Relaxed structures from a DFT study of these cases:
- a 2-atom Sb cluster on monolayer MoS2
- a single Sb adatom on monolayer MoS2
- a 3-atom Sb cluster on monolayer MoS2
- a 4-atom Sb cluster on monolayer MoS2
- a 5-atom Sb cluster on monolayer MoS2
- a 6-atom Sb cluster on monolayer MoS2

They can include metastable forms and reference structures, such as a clean host or a free molecule. Learned potentials proposed many of the starting structures, and made any amorphous part.

A slab (Mo16S32Sb5, net moment 1 μB), relaxed in rev-vdW-DF2:
53
Lattice="12.6803 0 0 6.3402 10.9815 0 0 0 21.5842" pbc="T T F"
S 1.582 0.917 1.991
S 4.753 0.918 1.98
S 7.926 0.919 1.98
S 11.1 0.916 1.986
S 3.167 3.658 1.992
S 6.338 3.662 1.991
S 9.51 3.659 1.988
S 12.682 3.655 1.984
S 4.756 6.405 1.991
S 7.922 6.407 1.99
S 11.092 6.403 1.977
S 14.271 6.405 1.979
S 15.854 9.149 1.98
S 6.34 9.155 1.991
S 9.506 9.153 1.978
S 12.684 9.15 1.974
Mo 3.171 -0.001 3.549
Mo 12.682 5.494 3.54
Mo 11.099 8.236 3.539
Mo 14.267 8.236 3.546
Mo 12.682 10.978 3.543
Mo 15.849 10.979 3.545
Mo 0 0.002 3.562
Mo 4.753 2.744 3.556
Mo 7.925 2.744 3.556
Mo 11.095 2.745 3.557
Mo 14.263 2.744 3.562
Mo 6.339 5.491 3.561
Mo 9.511 5.491 3.554
Mo 15.848 5.493 3.556
Mo 7.925 8.238 3.555
Mo 17.433 8.237 3.556
S 1.588 0.913 5.139
S 4.761 0.908 5.11
S 7.925 0.909 5.118
S 11.088 0.913 5.122
S 3.169 3.663 5.128
S 6.341 3.658 5.128
S 9.51 3.662 5.126
S 12.678 3.672 5.116
S 4.752 6.408 5.127
S 7.928 6.406 5.127
S 11.1 6.41 5.115
S 14.261 6.41 5.119
S 9.52 9.149 5.108
S 12.682 9.148 5.113
S 6.338 9.15 5.13
S 15.846 9.152 5.12
Sb 12.456 2.046 8.2
Sb 4.145 0.992 8.436
Sb 2.284 3.078 8.431
Sb 9.115 9.646 8.453
Sb 6.442 10.338 8.617

A slab (Mo16S32Sb5, net moment 1 μB), relaxed in PBEsol:
53
Lattice="12.5632 0 0 6.2816 10.8801 0 0 0 21.3849" pbc="T T F"
S 1.572 0.902 1.96
S 4.71 0.906 1.964
S 7.852 0.908 1.963
S 10.995 0.906 1.961
S 3.142 3.626 1.958
S 6.282 3.626 1.964
S 9.421 3.627 1.964
S 12.562 3.627 1.957
S 4.712 6.344 1.958
S 7.852 6.35 1.966
S 10.989 6.348 1.959
S 14.134 6.348 1.957
S 6.286 9.067 1.961
S 9.418 9.068 1.965
S 12.562 9.069 1.96
S 15.703 9.068 1.957
Mo 3.14 -0.001 3.525
Mo 6.282 -0.001 3.522
Mo 1.571 2.72 3.512
Mo 4.71 2.72 3.522
Mo 7.852 2.72 3.523
Mo 10.995 2.721 3.518
Mo 3.14 5.44 3.517
Mo 6.28 5.441 3.522
Mo 9.423 5.442 3.522
Mo 12.562 5.442 3.514
Mo 4.71 8.159 3.511
Mo 7.851 8.163 3.529
Mo 10.993 8.16 3.517
Mo 14.132 8.16 3.517
Mo 6.286 10.877 3.523
Mo 15.704 10.878 3.518
S 1.57 0.901 5.085
S 4.713 0.908 5.082
S 7.854 0.904 5.081
S 10.993 0.906 5.072
S 3.137 3.627 5.078
S 6.28 3.627 5.08
S 9.425 3.627 5.08
S 12.566 3.631 5.076
S 4.708 6.348 5.076
S 7.851 6.344 5.083
S 10.996 6.348 5.078
S 14.132 6.347 5.074
S 6.28 9.07 5.088
S 9.424 9.068 5.086
S 12.563 9.065 5.078
S 15.704 9.064 5.078
Sb 7.436 10.17 7.892
Sb 10.802 2.112 8.367
Sb 13.64 2.013 8.684
Sb 17.309 10.174 8.79
Sb 11.88 1.174 10.792

A slab (Mo16S32Sb5, net moment 1 μB), relaxed in rev-vdW-DF2:
53
Lattice="12.6803 0 0 6.3402 10.9815 0 0 0 21.5842" pbc="T T F"
S 1.589 0.911 1.979
S 4.754 0.913 1.989
S 7.927 0.915 1.99
S 11.093 0.91 1.981
S 3.172 3.664 1.984
S 6.342 3.661 1.991
S 9.505 3.663 1.986
S 12.682 3.663 1.977
S 4.754 6.398 1.984
S 7.924 6.408 1.991
S 11.092 6.407 1.983
S 14.268 6.405 1.984
S 6.346 9.15 1.979
S 9.507 9.153 1.988
S 12.679 9.153 1.985
S 15.846 9.156 1.981
Mo 1.585 2.746 3.543
Mo 11.098 2.747 3.543
Mo 12.679 5.493 3.548
Mo 4.753 8.235 3.539
Mo 6.345 10.978 3.549
Mo 3.17 -0.001 3.558
Mo 6.34 -0.001 3.556
Mo 4.753 2.745 3.555
Mo 7.926 2.745 3.558
Mo 3.169 5.49 3.557
Mo 6.339 5.491 3.558
Mo 9.511 5.493 3.556
Mo 7.924 8.238 3.56
Mo 11.096 8.236 3.55
Mo 14.264 8.236 3.55
Mo 15.85 10.979 3.556
S 1.582 0.911 5.121
S 4.757 0.917 5.127
S 7.925 0.913 5.127
S 11.101 0.918 5.107
S 3.167 3.656 5.123
S 6.338 3.66 5.125
S 9.516 3.659 5.119
S 12.68 3.663 5.114
S 4.754 6.413 5.122
S 7.925 6.405 5.128
S 11.098 6.407 5.122
S 14.261 6.408 5.12
S 12.681 9.149 5.122
S 15.853 9.144 5.121
S 6.336 9.154 5.123
S 9.512 9.15 5.127
Sb 7.497 10.265 8.038
Sb 10.881 2.176 8.406
Sb 13.747 2.059 8.746
Sb 17.426 10.309 8.838
Sb 11.939 1.233 10.864

A slab (Mo16S32Sb6), relaxed in r2SCAN+rVV10:
54
Lattice="12.6896 0 0 6.3448 10.9895 0 0 0 21.6" pbc="T T F"
S 1.583 0.917 2
S 4.762 0.917 1.999
S 7.93 0.913 2.004
S 11.1 0.916 2.005
S 3.174 3.663 2.001
S 6.347 3.664 1.995
S 9.52 3.662 2.001
S 12.69 3.664 2.004
S 4.756 6.414 1.998
S 7.933 6.412 1.994
S 11.104 6.408 2.001
S 14.276 6.41 2.003
S 6.343 9.162 1.999
S 9.518 9.159 1.995
S 12.691 9.157 1.999
S 15.862 9.16 2.003
Mo 6.344 5.499 3.548
Mo 7.93 8.245 3.548
Mo 3.17 -0.001 3.55
Mo 12.687 0 3.558
Mo 1.587 2.745 3.556
Mo 4.762 2.749 3.553
Mo 7.93 2.748 3.552
Mo 11.104 2.746 3.558
Mo 3.174 5.494 3.555
Mo 9.515 5.494 3.555
Mo 12.689 5.494 3.559
Mo 4.76 8.242 3.555
Mo 11.101 8.24 3.553
Mo 14.276 8.241 3.557
Mo 12.688 10.985 3.559
Mo 15.86 10.988 3.562
S 1.587 0.915 5.112
S 4.755 0.916 5.104
S 7.928 0.915 5.117
S 11.104 0.916 5.117
S 3.175 3.662 5.112
S 6.351 3.668 5.107
S 9.517 3.662 5.113
S 12.692 3.663 5.114
S 4.761 6.411 5.112
S 7.929 6.415 5.1
S 11.101 6.411 5.115
S 14.278 6.41 5.114
S 6.346 9.159 5.112
S 9.515 9.159 5.108
S 12.688 9.151 5.108
S 15.864 9.156 5.115
Sb 5.396 2.643 8.099
Sb 8.156 5.189 8.316
Sb 14.009 10.612 8.287
Sb 11.413 10.788 8.852
Sb 5.586 5.468 8.957
Sb 7.809 2.412 9.243

A slab (Mo16S32Sb6), relaxed in r2SCAN+rVV10:
54
Lattice="12.6896 0 0 6.3448 10.9895 0 0 0 21.6" pbc="T T F"
S 1.588 0.917 1.998
S 4.761 0.918 2.005
S 7.933 0.917 2.008
S 11.103 0.913 1.997
S 3.175 3.664 2.003
S 6.346 3.662 2.008
S 9.513 3.663 1.999
S 12.691 3.664 1.993
S 4.759 6.411 2.005
S 7.929 6.41 1.998
S 11.102 6.413 1.995
S 14.278 6.41 1.997
S 6.345 9.157 1.999
S 9.516 9.159 1.998
S 12.689 9.162 2
S 15.863 9.159 2.002
Mo 11.103 2.749 3.547
Mo 12.688 5.497 3.547
Mo 0.002 0 3.552
Mo 3.172 0.001 3.554
Mo 6.345 -0.001 3.56
Mo 4.758 2.747 3.561
Mo 7.932 2.747 3.562
Mo 14.273 2.747 3.553
Mo 6.344 5.494 3.559
Mo 9.518 5.494 3.551
Mo 15.859 5.495 3.557
Mo 4.758 8.242 3.561
Mo 7.931 8.24 3.552
Mo 11.101 8.242 3.552
Mo 14.272 8.24 3.551
Mo 15.863 10.987 3.56
S 1.588 0.917 5.112
S 4.758 0.915 5.115
S 7.933 0.915 5.119
S 11.112 0.918 5.104
S 3.168 3.663 5.115
S 6.345 3.664 5.119
S 9.523 3.665 5.112
S 12.687 3.665 5.099
S 4.756 6.41 5.115
S 7.934 6.411 5.106
S 11.105 6.412 5.108
S 14.271 6.411 5.11
S 6.349 9.16 5.111
S 9.516 9.157 5.109
S 12.688 9.155 5.11
S 15.857 9.153 5.111
Sb 17.462 10.31 8.109
Sb 12.996 2.627 8.394
Sb 7.831 8.07 8.369
Sb 10.454 2.089 8.973
Sb 5.3 7.544 9.003
Sb 7.156 10.827 9.214

A slab (Mo16S32Sb6), relaxed in r2SCAN+rVV10:
54
Lattice="12.6896 0 0 6.3448 10.9895 0 0 0 21.6" pbc="T T F"
S 1.584 0.918 2.001
S 4.762 0.915 1.998
S 7.93 0.912 2.005
S 11.101 0.915 2.005
S 3.172 3.663 2.001
S 6.347 3.666 1.994
S 9.52 3.661 1.999
S 12.691 3.662 2.004
S 4.755 6.412 1.997
S 7.932 6.412 1.991
S 11.105 6.407 1.999
S 14.276 6.409 2.003
S 6.342 9.162 1.996
S 9.519 9.16 1.993
S 12.691 9.157 1.999
S 15.861 9.16 2.002
Mo 6.345 5.5 3.549
Mo 7.931 8.246 3.545
Mo 3.171 0 3.552
Mo 12.688 0 3.558
Mo 1.587 2.746 3.559
Mo 4.763 2.749 3.551
Mo 7.931 2.75 3.552
Mo 11.104 2.747 3.559
Mo 3.174 5.495 3.556
Mo 9.515 5.494 3.553
Mo 12.69 5.494 3.559
Mo 4.76 8.243 3.553
Mo 11.102 8.24 3.552
Mo 14.276 8.241 3.557
Mo 12.689 10.985 3.56
Mo 15.861 10.988 3.563
S 1.587 0.914 5.115
S 4.755 0.916 5.107
S 7.927 0.916 5.117
S 11.104 0.916 5.119
S 3.178 3.662 5.114
S 6.35 3.669 5.106
S 9.516 3.664 5.114
S 12.691 3.663 5.116
S 4.76 6.412 5.113
S 7.93 6.416 5.098
S 11.1 6.411 5.114
S 14.277 6.41 5.116
S 12.686 9.15 5.109
S 6.346 9.156 5.111
S 9.515 9.158 5.109
S 15.865 9.154 5.115
Sb 5.425 2.61 8.102
Sb 14.062 10.599 8.244
Sb 8.184 5.17 8.302
Sb 11.469 10.746 8.834
Sb 5.615 5.433 8.948
Sb 7.849 2.389 9.23

A slab (Mo16S32Sb6), relaxed in r2SCAN+rVV10:
54
Lattice="12.6896 0 0 6.3448 10.9895 0 0 0 21.6" pbc="T T F"
S 1.589 0.915 1.997
S 4.761 0.916 2.005
S 7.933 0.915 2.007
S 11.102 0.914 1.995
S 3.175 3.662 2.001
S 6.345 3.662 2.006
S 9.511 3.664 1.995
S 12.691 3.664 1.989
S 4.76 6.411 2.003
S 7.927 6.412 2
S 11.101 6.414 1.994
S 14.278 6.411 1.994
S 6.344 9.157 2.003
S 9.515 9.159 2.001
S 12.688 9.161 1.999
S 15.865 9.157 2.001
Mo 11.102 2.752 3.544
Mo 9.518 5.495 3.549
Mo 12.688 5.497 3.546
Mo 14.273 8.24 3.55
Mo 0.002 0.003 3.552
Mo 3.173 0 3.557
Mo 1.585 2.746 3.551
Mo 4.759 2.747 3.561
Mo 7.933 2.747 3.56
Mo 3.171 5.494 3.555
Mo 6.344 5.494 3.56
Mo 4.758 8.24 3.562
Mo 7.931 8.242 3.558
Mo 11.103 8.242 3.554
Mo 12.691 10.988 3.561
Mo 15.866 10.987 3.56
S 1.588 0.918 5.115
S 4.759 0.914 5.116
S 7.935 0.915 5.12
S 11.111 0.923 5.106
S 3.168 3.663 5.114
S 6.346 3.663 5.118
S 9.52 3.667 5.11
S 12.685 3.664 5.093
S 4.756 6.406 5.116
S 7.934 6.409 5.11
S 11.104 6.409 5.109
S 14.272 6.409 5.109
S 6.347 9.164 5.116
S 9.518 9.157 5.113
S 12.689 9.154 5.112
S 15.855 9.152 5.11
Sb 17.121 10.486 8.105
Sb 12.652 2.818 8.341
Sb 7.479 8.27 8.254
Sb 10.133 2.258 8.954
Sb 4.975 7.752 9.042
Sb 0.496 0.015 9.163

A slab (Mo16S32Sb6), relaxed in r2SCAN+rVV10:
54
Lattice="12.6896 0 0 6.3448 10.9895 0 0 0 21.6" pbc="T T F"
S 1.584 0.917 1.996
S 4.761 0.917 1.995
S 7.932 0.914 1.999
S 11.103 0.914 1.999
S 3.172 3.667 2
S 6.344 3.666 1.997
S 9.517 3.664 1.996
S 12.69 3.666 1.998
S 4.758 6.411 2.005
S 7.932 6.409 2.003
S 11.103 6.409 2.003
S 14.276 6.411 2.005
S 6.343 9.157 2
S 9.517 9.158 1.994
S 12.691 9.157 2
S 15.862 9.156 2.004
Mo 3.172 0.002 3.548
Mo 0 0 3.554
Mo 6.344 0 3.554
Mo 9.517 0 3.557
Mo 1.586 2.748 3.552
Mo 4.758 2.748 3.552
Mo 7.93 2.747 3.551
Mo 11.104 2.747 3.551
Mo 3.172 5.495 3.561
Mo 6.344 5.493 3.558
Mo 9.517 5.491 3.56
Mo 12.691 5.493 3.558
Mo 4.759 8.242 3.559
Mo 7.932 8.245 3.553
Mo 11.102 8.245 3.553
Mo 14.275 8.242 3.559
S 1.588 0.916 5.108
S 4.757 0.916 5.108
S 7.93 0.917 5.111
S 11.104 0.917 5.111
S 3.173 3.66 5.112
S 6.344 3.66 5.11
S 9.517 3.655 5.106
S 12.69 3.66 5.11
S 4.76 6.41 5.118
S 7.931 6.412 5.114
S 11.104 6.412 5.114
S 14.274 6.41 5.118
S 6.348 9.159 5.112
S 9.517 9.165 5.105
S 12.687 9.159 5.112
S 15.862 9.159 5.114
Sb 8.091 4.917 8.415
Sb 10.945 4.914 8.416
Sb 8.094 7.811 8.432
Sb 10.947 7.808 8.432
Sb 9.518 4.909 10.904
Sb 9.52 7.786 10.919

A slab (Mo16S32Sb6), relaxed in r2SCAN+rVV10:
54
Lattice="12.6896 0 0 6.3448 10.9895 0 0 0 21.6" pbc="T T F"
S 1.587 0.918 2.006
S 4.756 0.916 2.001
S 7.932 0.915 2
S 11.104 0.915 2.002
S 3.17 3.662 2.001
S 6.345 3.661 1.999
S 9.517 3.661 1.999
S 12.69 3.662 2.002
S 4.758 6.408 1.993
S 7.931 6.412 1.998
S 11.103 6.411 1.999
S 14.274 6.411 1.998
S 6.35 9.162 1.998
S 9.519 9.159 2.003
S 12.688 9.159 1.998
S 15.86 9.16 1.995
Mo 4.761 8.242 3.544
Mo 0 0.001 3.559
Mo 3.173 0 3.56
Mo 6.345 0.001 3.554
Mo 9.517 0 3.557
Mo 1.587 2.749 3.562
Mo 4.759 2.748 3.555
Mo 7.931 2.747 3.556
Mo 11.102 2.746 3.556
Mo 3.172 5.495 3.553
Mo 6.345 5.494 3.552
Mo 9.515 5.494 3.553
Mo 12.689 5.494 3.555
Mo 7.932 8.242 3.557
Mo 11.105 8.242 3.558
Mo 14.274 8.244 3.553
S 1.586 0.917 5.117
S 4.76 0.917 5.114
S 7.931 0.915 5.114
S 11.102 0.915 5.115
S 3.176 3.667 5.115
S 6.345 3.664 5.112
S 9.516 3.663 5.112
S 12.685 3.664 5.114
S 4.759 6.415 5.1
S 7.93 6.409 5.111
S 11.1 6.407 5.109
S 14.275 6.412 5.111
S 6.343 9.155 5.11
S 9.518 9.156 5.116
S 12.692 9.161 5.111
S 15.867 9.153 5.104
Sb 14.194 4.821 8.397
Sb 12.599 7.248 8.366
Sb 3.887 6.386 8.596
Sb 14.98 8.815 8.555
Sb 13.639 7.958 10.943
Sb 15.215 5.55 10.978

A slab (Mo16S32Sb6), relaxed in PBEsol:
54
Lattice="12.5632 0 0 6.2816 10.8801 0 0 0 21.3849" pbc="T T F"
S 1.571 0.908 1.959
S 4.718 0.902 1.965
S 7.845 0.902 1.975
S 10.987 0.908 1.965
S 3.141 3.627 1.959
S 6.288 3.633 1.957
S 9.423 3.622 1.961
S 12.563 3.625 1.962
S 4.709 6.347 1.957
S 7.851 6.348 1.953
S 10.993 6.345 1.959
S 14.134 6.346 1.961
S 6.28 9.069 1.954
S 9.425 9.07 1.956
S 12.563 9.07 1.963
S 15.703 9.069 1.963
Mo 3.139 0.001 3.518
Mo 12.562 0 3.517
Mo 1.572 2.718 3.519
Mo 4.719 2.723 3.511
Mo 7.849 2.725 3.52
Mo 10.994 2.719 3.523
Mo 3.143 5.44 3.518
Mo 6.282 5.448 3.516
Mo 9.419 5.439 3.515
Mo 12.563 5.439 3.52
Mo 4.715 8.16 3.515
Mo 7.851 8.164 3.509
Mo 10.991 8.158 3.517
Mo 14.134 8.16 3.52
Mo 12.56 10.873 3.536
Mo 15.702 10.877 3.528
S 1.567 0.905 5.078
S 4.703 0.915 5.084
S 7.851 0.902 5.093
S 10.996 0.906 5.082
S 3.148 3.623 5.077
S 6.284 3.634 5.082
S 9.423 3.63 5.083
S 12.567 3.627 5.079
S 7.853 6.348 5.068
S 10.989 6.344 5.079
S 14.135 6.345 5.079
S 4.71 6.351 5.082
S 6.283 9.068 5.076
S 9.419 9.067 5.078
S 12.56 9.053 5.084
S 15.708 9.062 5.083
Sb 5.396 2.634 7.902
Sb 14.041 10.585 7.936
Sb 8.105 5.216 8.077
Sb 11.455 10.646 8.549
Sb 5.563 5.42 8.825
Sb 7.83 2.441 9.013

A slab (Mo16S32Sb6), relaxed in rev-vdW-DF2:
54
Lattice="12.6803 0 0 6.3402 10.9815 0 0 0 21.5842" pbc="T T F"
S 1.582 0.917 1.986
S 4.758 0.915 1.984
S 7.924 0.914 1.992
S 11.092 0.914 1.991
S 3.17 3.659 1.986
S 6.344 3.662 1.979
S 9.511 3.657 1.986
S 12.681 3.659 1.99
S 4.751 6.408 1.979
S 7.928 6.408 1.975
S 11.096 6.402 1.984
S 14.264 6.405 1.987
S 12.682 9.15 1.983
S 6.339 9.157 1.98
S 9.512 9.154 1.979
S 15.849 9.154 1.987
Mo 3.168 0 3.549
Mo 4.761 2.748 3.548
Mo 6.34 5.498 3.543
Mo 4.758 8.236 3.548
Mo 7.925 8.24 3.542
Mo 11.093 8.234 3.549
Mo 12.679 0 3.556
Mo 1.586 2.744 3.556
Mo 7.923 2.749 3.553
Mo 11.096 2.744 3.557
Mo 3.172 5.491 3.552
Mo 9.508 5.49 3.551
Mo 12.68 5.49 3.556
Mo 14.266 8.235 3.554
Mo 12.679 10.975 3.558
Mo 15.849 10.979 3.561
S 1.586 0.913 5.125
S 4.751 0.916 5.119
S 7.92 0.911 5.129
S 11.096 0.915 5.129
S 3.175 3.66 5.122
S 6.344 3.67 5.118
S 9.511 3.662 5.125
S 12.682 3.66 5.125
S 4.757 6.408 5.122
S 7.923 6.41 5.106
S 11.092 6.406 5.124
S 14.268 6.405 5.125
S 6.341 9.149 5.121
S 12.676 9.142 5.119
S 15.855 9.146 5.124
S 9.508 9.152 5.12
Sb 5.423 2.658 8.046
Sb 14.117 10.641 8.138
Sb 8.174 5.274 8.232
Sb 11.507 10.738 8.721
Sb 5.595 5.508 8.904
Sb 7.876 2.457 9.168

A slab (Mo16S32Sb6), relaxed in PBEsol:
54
Lattice="12.5632 0 0 6.2816 10.8801 0 0 0 21.3849" pbc="T T F"
S 1.567 0.908 1.954
S 4.715 0.908 1.954
S 7.853 0.904 1.959
S 10.992 0.904 1.959
S 3.141 3.632 1.959
S 6.282 3.631 1.959
S 9.422 3.63 1.96
S 12.563 3.631 1.959
S 4.711 6.346 1.966
S 7.854 6.344 1.969
S 10.99 6.344 1.969
S 14.134 6.346 1.966
S 6.281 9.065 1.961
S 9.422 9.064 1.955
S 12.564 9.065 1.961
S 15.704 9.065 1.965
Mo 0.001 0 3.518
Mo 3.141 0.003 3.508
Mo 6.281 0 3.518
Mo 9.422 0 3.521
Mo 1.571 2.721 3.514
Mo 4.711 2.721 3.514
Mo 7.851 2.72 3.515
Mo 10.994 2.72 3.515
Mo 3.141 5.44 3.525
Mo 6.281 5.439 3.525
Mo 9.422 5.435 3.53
Mo 12.564 5.439 3.525
Mo 4.712 8.16 3.523
Mo 7.854 8.163 3.519
Mo 10.991 8.163 3.519
Mo 14.133 8.16 3.523
S 1.573 0.908 5.073
S 4.708 0.908 5.073
S 7.85 0.908 5.077
S 10.995 0.908 5.077
S 3.141 3.622 5.077
S 6.281 3.622 5.079
S 9.422 3.616 5.077
S 12.564 3.623 5.079
S 4.711 6.347 5.084
S 7.85 6.349 5.089
S 10.995 6.349 5.089
S 14.133 6.347 5.084
S 6.286 9.068 5.08
S 9.422 9.077 5.074
S 12.559 9.068 5.08
S 15.704 9.068 5.08
Sb 7.997 4.844 8.235
Sb 10.847 4.841 8.235
Sb 8 7.728 8.255
Sb 10.85 7.725 8.255
Sb 9.422 4.836 10.728
Sb 9.424 7.698 10.747

A slab (Mo16S32Sb6), relaxed in rev-vdW-DF2:
54
Lattice="12.6803 0 0 6.3402 10.9815 0 0 0 21.5842" pbc="T T F"
S 1.582 0.916 1.98
S 4.758 0.916 1.98
S 7.926 0.912 1.984
S 11.095 0.912 1.984
S 3.17 3.665 1.985
S 6.339 3.664 1.982
S 9.51 3.664 1.981
S 12.681 3.664 1.982
S 4.754 6.406 1.991
S 7.928 6.403 1.989
S 11.093 6.403 1.989
S 14.266 6.406 1.991
S 6.339 9.15 1.985
S 12.682 9.15 1.985
S 15.851 9.149 1.99
S 9.51 9.15 1.978
Mo 3.17 0.002 3.543
Mo 1.585 2.746 3.549
Mo 4.755 2.746 3.549
Mo 7.924 2.745 3.547
Mo 11.096 2.745 3.547
Mo 11.094 8.239 3.55
Mo 0.001 0 3.552
Mo 6.34 0 3.552
Mo 9.51 0 3.555
Mo 3.17 5.491 3.559
Mo 6.339 5.489 3.556
Mo 9.51 5.486 3.56
Mo 12.681 5.489 3.556
Mo 4.756 8.236 3.557
Mo 7.927 8.239 3.55
Mo 14.265 8.236 3.557
S 1.588 0.915 5.118
S 4.753 0.915 5.118
S 7.924 0.917 5.121
S 11.097 0.917 5.121
S 9.51 3.65 5.116
S 3.17 3.657 5.121
S 6.34 3.657 5.12
S 12.681 3.657 5.12
S 4.757 6.405 5.128
S 7.924 6.408 5.125
S 11.097 6.408 5.125
S 14.264 6.405 5.128
S 6.344 9.153 5.122
S 9.51 9.16 5.114
S 12.677 9.152 5.121
S 15.85 9.152 5.125
Sb 8.068 4.88 8.372
Sb 10.951 4.877 8.372
Sb 8.071 7.801 8.392
Sb 10.954 7.798 8.392
Sb 9.51 4.873 10.885
Sb 9.512 7.77 10.904
